Relaxed structures: P-31m SrSb2O6(11-20) on P42/m La2Pd2O5(110)

1 cell of SrSb2O6(11-20) on 1 of La2Pd2O5(110), with [0001] along [001]; the film is strained by +4.9% and +3.1% in the plane and −2.5% along its normal. The learned potential PET-MAD placed the film on the substrate, for up to three pairs of terminations. DFT then relaxed up to 6 Å on each side of the interface, with the rest of the substrate held and the rest of the film rigid, and the same atoms of each slab alone.

The interface (20 La, 92 O, 20 Pd, 14 Sb and 7 Sr atoms), relaxed in r2SCAN+rVV10:
153
Lattice="5.6108 0 0 0 9.4439 0 0 0 56" pbc="T T F"
O 1.453 3.623 7.48
O 4.158 3.625 7.48
La 5.61 8.304 7.634
Pd 2.804 5.053 7.874
O 1.409 6.567 8.259
O 4.201 6.567 8.255
La 2.806 1.966 8.508
Pd 0 3.375 8.811
O 1.38 9.398 9.008
O 4.235 9.397 9.017
Pd 5.609 6.077 9.659
La 2.805 7.661 9.97
O 1.378 2.851 10.261
O 4.235 2.854 10.261
Pd 2.804 4.278 10.64
La 0.001 0.751 10.931
O 1.435 5.715 11.079
O 4.174 5.717 11.078
O 1.434 8.496 12.049
O 4.178 8.498 12.051
La -0.001 3.983 12.197
Pd 2.805 0.453 12.577
O 1.36 1.863 12.96
O 4.251 1.863 12.96
La 2.805 6.471 13.186
Pd 0 8.094 13.473
O 1.403 4.722 13.927
O 4.208 4.722 13.927
Pd 0 1.349 14.38
La 2.805 2.973 14.667
O 1.36 7.581 14.893
O 4.251 7.581 14.893
Pd 2.805 8.991 15.276
La 0 5.462 15.675
O 1.445 0.966 15.789
O 4.165 0.966 15.789
O 1.445 3.756 16.786
O 4.165 3.756 16.786
La 0 8.704 16.9
Pd 2.805 5.175 17.299
O 1.36 6.585 17.682
O 4.251 6.585 17.682
La 2.805 1.748 17.908
Pd 0 3.372 18.195
O 1.403 0 18.648
O 4.208 0 18.648
Pd 0 6.072 19.102
La 2.805 7.695 19.389
O 1.36 2.859 19.614
O 4.251 2.859 19.614
Pd 2.805 4.269 19.998
La 0 0.74 20.397
O 1.445 5.688 20.511
O 4.165 5.688 20.511
O 1.445 8.478 21.508
O 4.165 8.478 21.508
La 0 3.982 21.622
Pd 2.805 0.453 22.021
O 1.36 1.863 22.404
O 4.251 1.863 22.404
La 2.805 6.471 22.63
Pd 0 8.094 22.917
O 1.403 4.722 23.37
O 4.208 4.722 23.37
Pd 0 1.349 23.823
La 2.805 2.973 24.111
O 1.36 7.581 24.336
O 4.251 7.581 24.336
Pd 2.805 8.991 24.72
La 5.609 5.485 25.107
O 1.435 0.952 25.243
O 4.173 0.952 25.23
O 1.429 3.761 26.233
O 4.149 3.754 26.222
La 0.014 8.717 26.435
Pd 2.797 5.171 26.734
O 1.376 6.592 27.075
O 4.243 6.582 27.065
La 2.784 1.71 27.322
Pd 5.587 3.396 27.625
O 4.248 0.07 28.133
O 1.4 0.014 28.319
Pd 0.004 6.045 28.472
La 2.871 7.603 28.834
O 1.385 2.887 28.983
O 4.145 2.859 28.966
Pd 2.775 4.304 29.462
La 5.592 1.169 29.83
O 4.134 5.759 29.79
O 1.447 5.795 29.852
O 3.991 8.437 30.87
O 1.868 1.485 31.738
O 4.895 3.936 31.759
Sr 5.556 6.147 31.821
Sb 3.207 3.181 31.932
O 4.392 1.427 32.037
Sb 3.083 9.435 32.175
O 1.841 4.521 32.656
O 1.689 8.126 32.754
O 3.415 3.008 33.904
O 3.809 9.024 33.916
O 3.657 6.163 34.07
Sb 2.445 4.611 34.536
Sb 2.477 7.679 34.585
Sr 5.234 1.54 34.662
O 1.233 6.178 34.995
O 1.296 9.102 35.418
O 1.186 3.335 35.49
O 3.418 4.41 36.255
O 3.4 7.898 36.314
O 3.409 1.458 36.494
Sb 2.289 3.008 37.128
Sr 5.094 6.18 37.129
Sb 2.287 9.353 37.129
O 1.168 1.459 37.763
O 1.176 4.4 38.075
O 1.175 7.961 38.075
O 3.399 3.235 38.762
O 3.403 9.124 38.759
O 3.409 6.18 39.071
Sr 5.094 1.458 39.706
Sb 2.287 4.631 39.706
Sb 2.289 7.73 39.705
O 1.168 6.181 40.34
O 1.175 3.239 40.651
O 1.176 9.122 40.652
O 3.403 4.402 41.336
O 3.399 7.957 41.339
O 3.409 1.458 41.648
Sb 2.289 3.008 42.282
Sr 5.094 6.18 42.283
Sb 2.287 9.353 42.283
O 1.168 1.459 42.917
O 1.176 4.4 43.229
O 1.175 7.961 43.228
O 3.37 3.24 43.953
O 3.372 9.12 43.952
O 3.421 6.18 44.362
Sb 2.238 4.621 44.892
Sb 2.239 7.739 44.89
Sr 4.918 1.458 45.008
O 1.109 6.181 45.495
O 0.921 3.295 45.639
O 0.924 9.067 45.636
O 3.132 4.241 46.632
O 3.132 8.117 46.631
O 2.944 1.457 47.354
Sb 1.659 3.013 47.423
Sb 1.66 9.346 47.422
Sr 5.19 6.181 47.466
O 0.419 1.457 47.636
O 0.864 4.321 48.471
O 0.868 8.037 48.471

The strained slab of P-31m SrSb2O6(11-20) alone (42 O, 14 Sb and 7 Sr atoms), relaxed in r2SCAN+rVV10:
63
Lattice="5.6108 0 0 0 9.4439 0 0 0 30.72" pbc="T T F"
O 3.858 4.26 6.642
O 3.857 8.007 6.644
O 1.761 1.412 7.633
O 4.294 1.412 7.566
Sb 3.038 2.964 7.67
Sr 5.14 6.134 7.661
Sb 3.037 9.304 7.67
O 1.538 4.182 8.414
O 1.538 8.086 8.414
O 3.712 3.264 9.478
O 3.712 9.004 9.479
O 3.518 6.135 9.586
Sr 5.294 1.412 10.113
Sb 2.377 4.586 10.169
Sb 2.376 7.683 10.169
O 1.158 6.134 10.613
O 1.236 3.201 11.078
O 1.235 9.068 11.079
O 3.361 4.428 11.883
O 3.359 7.841 11.883
O 3.414 1.412 12.117
Sb 2.295 2.962 12.751
Sr 5.099 6.134 12.752
Sb 2.293 9.307 12.752
O 1.173 1.413 13.386
O 1.181 4.355 13.697
O 1.18 7.915 13.697
O 3.404 3.189 14.385
O 3.408 9.078 14.382
O 3.414 6.134 14.694
Sr 5.099 1.412 15.329
Sb 2.293 4.585 15.329
Sb 2.295 7.684 15.328
O 1.173 6.135 15.963
O 1.18 3.193 16.274
O 1.181 9.076 16.274
O 3.408 4.356 16.959
O 3.404 7.911 16.962
O 3.414 1.412 17.271
Sb 2.295 2.962 17.905
Sr 5.099 6.134 17.906
Sb 2.293 9.307 17.906
O 1.173 1.413 18.54
O 1.181 4.355 18.852
O 1.18 7.915 18.851
O 3.375 3.194 19.576
O 3.378 9.074 19.575
O 3.426 6.134 19.985
Sb 2.243 4.575 20.515
Sb 2.245 7.693 20.513
Sr 4.924 1.413 20.631
O 1.114 6.135 21.118
O 0.926 3.249 21.262
O 0.929 9.021 21.259
O 3.137 4.195 22.254
O 3.138 8.071 22.254
O 2.949 1.411 22.977
Sb 1.664 2.967 23.046
Sb 1.665 9.3 23.045
Sr 5.196 6.135 23.089
O 0.424 1.411 23.259
O 0.869 4.276 24.093
O 0.873 7.991 24.093

The interface (20 La, 92 O, 20 Pd, 14 Sb and 7 Sr atoms), relaxed in r2SCAN+rVV10:
153
Lattice="5.6108 0 0 0 9.4439 0 0 0 56" pbc="T T F"
La 5.61 5.403 6.948
O 1.379 3.662 7.559
O 4.235 3.664 7.558
Pd 2.806 5.02 8.052
O 1.386 6.418 8.456
O 4.229 6.42 8.453
La 2.805 1.714 8.79
Pd 0 3.331 9.044
O 1.459 0.063 9.468
O 4.153 0.066 9.473
Pd 5.61 6.051 9.935
La 2.808 7.794 10.104
O 4.239 2.888 10.45
O 1.374 2.885 10.45
Pd 2.805 4.304 10.817
La 0.002 0.679 11.115
O 1.433 5.707 11.318
O 4.176 5.708 11.318
O 1.452 8.47 12.316
O 4.162 8.474 12.316
La 5.61 3.951 12.439
Pd 2.805 0.453 12.817
O 1.36 1.863 13.2
O 4.251 1.863 13.2
La 2.805 6.471 13.426
Pd 0 8.094 13.713
O 1.403 4.722 14.166
O 4.208 4.722 14.166
Pd 0 1.349 14.619
La 2.805 2.973 14.906
O 1.36 7.581 15.132
O 4.251 7.581 15.132
Pd 2.805 8.991 15.516
La 0 5.462 15.915
O 1.445 0.966 16.029
O 4.165 0.966 16.029
O 1.445 3.756 17.025
O 4.165 3.756 17.025
La 0 8.704 17.14
Pd 2.805 5.175 17.539
O 1.36 6.585 17.922
O 4.251 6.585 17.922
La 2.805 1.748 18.148
Pd 0 3.372 18.435
O 1.403 0 18.888
O 4.208 0 18.888
Pd 0 6.072 19.341
La 2.805 7.695 19.628
O 1.36 2.859 19.854
O 4.251 2.859 19.854
Pd 2.805 4.269 20.238
La 0 0.74 20.637
O 1.445 5.688 20.751
O 4.165 5.688 20.751
O 1.445 8.478 21.747
O 4.165 8.478 21.747
La 0 3.982 21.862
Pd 2.805 0.453 22.261
O 1.36 1.863 22.644
O 4.251 1.863 22.644
La 2.805 6.471 22.87
Pd 0 8.094 23.157
O 1.403 4.722 23.61
O 4.208 4.722 23.61
Pd 0 1.349 24.063
La 2.805 2.973 24.35
O 1.36 7.581 24.576
O 4.251 7.581 24.576
Pd 2.805 8.991 24.96
La 0.003 5.52 25.319
O 1.439 0.965 25.471
O 4.16 0.97 25.466
O 4.139 3.803 26.394
O 1.427 3.793 26.464
La 5.599 8.747 26.691
Pd 2.798 5.17 27.017
O 4.277 6.54 27.383
O 1.395 6.586 27.442
La 2.718 1.615 27.625
Pd 5.541 3.441 27.784
O 4.139 9.397 28.316
O 1.421 9.363 28.358
Pd 0.001 6.086 28.805
O 4.062 2.997 29.091
La 2.841 7.776 29.103
O 1.257 2.965 29.257
Pd 2.686 4.332 29.666
O 4.176 5.617 30.097
O 1.399 5.752 30.523
La 5.344 3.73 30.906
O 3.104 7.78 31.621
O 3.837 1.986 31.884
Sb 2.224 6.267 32.353
Sb 2.527 3.137 32.617
O 3.667 4.78 32.559
Sr 4.637 9.267 32.79
O 1.148 4.592 32.932
O 1.058 1.808 33.134
O 0.767 7.438 33.223
O 2.978 6.588 34.205
O 3.048 2.848 34.461
O 2.855 9.399 34.537
Sb 1.695 1.5 35.025
Sb 1.678 7.83 34.965
Sr 4.515 4.791 35.065
O 0.426 9.399 35.341
O 0.495 2.871 35.885
O 0.482 6.51 35.913
O 2.625 7.666 36.711
O 2.578 1.635 36.786
O 2.64 4.69 36.949
Sb 1.519 3.141 37.584
Sb 1.521 6.239 37.583
Sr 4.325 9.412 37.584
O 0.399 4.691 38.218
O 0.406 1.749 38.529
O 0.407 7.632 38.53
O 2.634 2.912 39.214
O 2.63 6.467 39.217
O 2.64 9.412 39.526
Sb 1.521 1.518 40.16
Sr 4.325 4.69 40.161
Sb 1.519 7.863 40.161
O 0.399 9.413 40.794
O 0.407 2.91 41.106
O 0.406 6.471 41.106
O 2.63 1.745 41.794
O 2.634 7.634 41.791
O 2.64 4.69 42.103
Sb 1.519 3.141 42.738
Sb 1.521 6.239 42.737
Sr 4.325 9.412 42.738
O 0.399 4.691 43.371
O 0.406 1.749 43.683
O 0.407 7.632 43.684
O 2.604 2.908 44.407
O 2.602 6.472 44.408
O 2.652 9.412 44.817
Sb 1.471 1.527 45.345
Sb 1.47 7.853 45.347
Sr 4.15 4.69 45.463
O 0.341 9.413 45.95
O 0.156 2.855 46.091
O 0.153 6.527 46.094
O 2.364 1.905 47.086
O 2.364 7.473 47.087
O 2.175 4.689 47.809
Sb 0.891 3.134 47.877
Sb 0.891 6.245 47.878
Sr 4.422 9.413 47.921
O 5.261 4.689 48.091
O 0.1 1.825 48.925
O 0.095 7.553 48.926
